Relaxed structures: Pm-3m NiAl(110) on Fm-3m Cu(100)

6 cells of NiAl(110) on 11 of Cu(100), with [001] along [01-3]; the film is strained by +3.6% and −2.3% in the plane and +0.5% along its normal. The learned potential PET-MAD placed the film on the substrate, for up to three pairs of terminations. DFT then relaxed up to 6 Å on each side of the interface, with the rest of the substrate held and the rest of the film rigid, and the same atoms of each slab alone.

The interface (36 Al, 77 Cu and 36 Ni atoms), relaxed in r2SCAN+rVV10:
149
Lattice="2.5239 5.0479 0 -10.0957 7.5718 0 0 0 35.84" pbc="T T F"
Cu -2.524 2.523 6.543
Cu 0 2.523 6.543
Cu -5.048 5.047 6.543
Cu -2.524 5.047 6.543
Cu 0 5.047 6.543
Cu 2.524 5.047 6.543
Cu -7.572 7.571 6.543
Cu -5.048 7.571 6.543
Cu -2.524 7.57 6.543
Cu -7.572 10.095 6.543
Cu -5.048 10.095 6.543
Cu -1.263 1.261 8.261
Cu -3.787 3.785 8.261
Cu -1.263 3.784 8.261
Cu 1.261 3.784 8.261
Cu -6.31 6.308 8.261
Cu -3.787 6.308 8.261
Cu -1.263 6.308 8.261
Cu -8.834 8.832 8.261
Cu -6.31 8.832 8.261
Cu -3.787 8.832 8.261
Cu -6.31 11.356 8.261
Cu 0.001 0.001 10.039
Cu -2.523 2.525 10.039
Cu 0.001 2.525 10.039
Cu -5.047 5.049 10.039
Cu -2.523 5.049 10.039
Cu 0.001 5.049 10.039
Cu -7.571 7.573 10.039
Cu -5.047 7.573 10.039
Cu -2.523 7.573 10.039
Cu -7.571 10.097 10.039
Cu -5.047 10.097 10.039
Cu -1.262 1.262 11.792
Cu -3.786 3.786 11.792
Cu -1.262 3.786 11.792
Cu 1.262 3.786 11.792
Cu -6.31 6.31 11.792
Cu -3.786 6.31 11.792
Cu -1.262 6.31 11.792
Cu -8.834 8.834 11.792
Cu -6.31 8.834 11.792
Cu -3.786 8.834 11.792
Cu -6.31 11.358 11.792
Cu -5.059 5.036 13.542
Cu -2.524 5.048 13.535
Cu 0.011 5.06 13.542
Cu -2.522 2.533 13.552
Cu 0.011 2.543 13.558
Cu -10.086 7.577 13.562
Cu -7.576 7.555 13.565
Cu -5.059 7.553 13.557
Cu -2.526 7.564 13.552
Cu -7.568 10.112 13.566
Cu -5.059 10.089 13.562
Cu -1.233 1.303 15.312
Cu -3.812 3.801 15.301
Cu -1.281 3.838 15.305
Cu 1.257 3.851 15.328
Cu -6.305 6.245 15.327
Cu -3.767 6.261 15.305
Cu -1.238 6.298 15.301
Cu -8.821 8.847 15.306
Cu -6.324 8.817 15.306
Cu -3.816 8.793 15.311
Cu -6.309 11.357 15.39
Cu -2.579 2.585 17.055
Cu -0.133 2.651 17.09
Cu -5.172 4.936 17.126
Cu 0.112 5.161 17.125
Cu -4.909 7.443 17.093
Cu -7.355 7.533 17.105
Cu -2.46 7.515 17.058
Cu -7.787 10.128 17.101
Cu -2.532 5.05 17.154
Cu -9.911 7.736 17.173
Cu -5.24 9.925 17.175
Al -1.803 1.607 19.135
Ni -3.284 3.739 19.144
Al -0.771 4.129 19.125
Al -4.294 5.959 19.13
Ni -1.781 6.349 19.147
Al -3.261 8.481 19.134
Ni 1.76 4.483 19.226
Ni -6.825 5.605 19.23
Ni 0.696 2.085 19.253
Al -8.304 7.562 19.258
Ni -5.76 8.003 19.252
Al -6.857 10.098 19.261
Al -2.532 5.043 21.127
Al -0.037 0.807 21.189
Ni -1.281 2.916 21.182
Al 1.232 3.337 21.24
Ni -5.032 4.649 21.154
Ni -0.032 5.438 21.153
Al -6.294 6.751 21.241
Ni -3.781 7.172 21.183
Al -1.269 7.568 21.168
Ni -7.58 8.829 21.218
Al -5.026 9.28 21.19
Ni -6.317 11.354 21.253
Al -1.914 1.67 23.208
Ni 0.616 2.085 23.226
Ni -3.162 3.785 23.187
Al -0.652 4.197 23.211
Ni 1.873 4.623 23.226
Ni -6.937 5.464 23.226
Al -4.412 5.89 23.211
Ni -1.901 6.302 23.187
Al -8.21 7.569 23.24
Ni -5.679 8.002 23.227
Al -3.149 8.417 23.209
Al -6.95 10.09 23.24
Al -0.008 0.838 25.244
Al 1.254 3.361 25.244
Al -2.532 5.044 25.244
Al -6.318 6.727 25.244
Al -1.27 7.568 25.244
Al -5.056 9.251 25.244
Ni -1.27 2.94 25.255
Ni -5.056 4.623 25.255
Ni -0.008 5.464 25.255
Ni -3.794 7.147 25.255
Ni -7.58 8.83 25.255
Ni -6.318 11.354 25.255
Ni 0.624 2.098 27.23
Ni -3.162 3.781 27.23
Ni 1.886 4.622 27.23
Ni -6.948 5.463 27.23
Ni -1.9 6.305 27.23
Ni -5.686 7.987 27.23
Al -1.9 1.678 27.283
Al -0.638 4.202 27.283
Al -4.424 5.885 27.283
Al -8.21 7.567 27.283
Al -3.162 8.409 27.283
Al -6.948 10.091 27.283
Ni -1.268 2.941 29.217
Ni -5.054 4.623 29.217
Ni -0.006 5.464 29.217
Ni -3.792 7.147 29.217
Ni -7.577 8.83 29.217
Ni -6.316 11.354 29.217
Al -0.006 0.839 29.338
Al 1.256 3.362 29.338
Al -2.53 5.045 29.338
Al -6.316 6.728 29.338
Al -1.268 7.569 29.338
Al -5.054 9.252 29.338

The strained slab of Pm-3m NiAl(110) alone (36 Al and 36 Ni atoms), relaxed in r2SCAN+rVV10:
72
Lattice="2.5239 5.0479 0 -10.0957 7.5718 0 0 0 24" pbc="T T F"
Al -1.903 1.679 6.867
Al -0.641 4.202 6.867
Al -4.427 5.885 6.867
Al -8.213 7.568 6.867
Al -3.165 8.409 6.867
Al -6.951 10.092 6.867
Ni 0.621 2.099 7.032
Ni -3.165 3.782 7.032
Ni 1.883 4.623 7.032
Ni -6.951 5.464 7.032
Ni -1.903 6.306 7.032
Ni -5.689 7.988 7.032
Al -0.009 0.837 8.955
Ni -1.271 2.94 8.977
Al 1.252 3.361 8.955
Ni -5.057 4.623 8.977
Al -2.533 5.043 8.955
Ni -0.009 5.464 8.977
Al -6.319 6.726 8.955
Ni -3.795 7.147 8.977
Al -1.271 7.567 8.955
Ni -7.581 8.829 8.977
Al -5.057 9.25 8.955
Ni -6.319 11.353 8.977
Al -1.902 1.677 10.988
Ni 0.622 2.098 10.971
Ni -3.164 3.781 10.971
Al -0.64 4.201 10.988
Ni 1.884 4.622 10.971
Ni -6.95 5.463 10.971
Al -4.426 5.884 10.988
Ni -1.902 6.305 10.971
Al -8.212 7.567 10.988
Ni -5.688 7.987 10.971
Al -3.164 8.408 10.988
Al -6.95 10.091 10.988
Al -0.009 0.836 13.006
Ni -1.272 2.939 13.017
Al 1.253 3.36 13.006
Ni -5.058 4.622 13.017
Al -2.533 5.043 13.006
Ni -0.01 5.463 13.017
Al -6.319 6.725 13.006
Ni -3.795 7.146 13.017
Al -1.271 7.566 13.006
Ni -7.581 8.828 13.017
Al -5.057 9.249 13.006
Ni -6.319 11.352 13.017
Al -1.901 1.677 15.045
Ni 0.623 2.097 14.993
Ni -3.163 3.779 14.993
Al -0.639 4.201 15.045
Ni 1.885 4.621 14.993
Ni -6.949 5.462 14.993
Al -4.425 5.883 15.045
Ni -1.901 6.303 14.993
Al -8.211 7.566 15.045
Ni -5.687 7.986 14.993
Al -3.163 8.407 15.045
Al -6.949 10.09 15.045
Ni -1.269 2.939 16.979
Ni -5.055 4.622 16.979
Ni -0.007 5.463 16.979
Ni -3.793 7.146 16.979
Ni -7.579 8.828 16.979
Ni -6.317 11.352 16.979
Al -0.007 0.837 17.101
Al 1.255 3.361 17.101
Al -2.531 5.044 17.101
Al -6.317 6.726 17.101
Al -1.269 7.568 17.101
Al -5.055 9.25 17.101
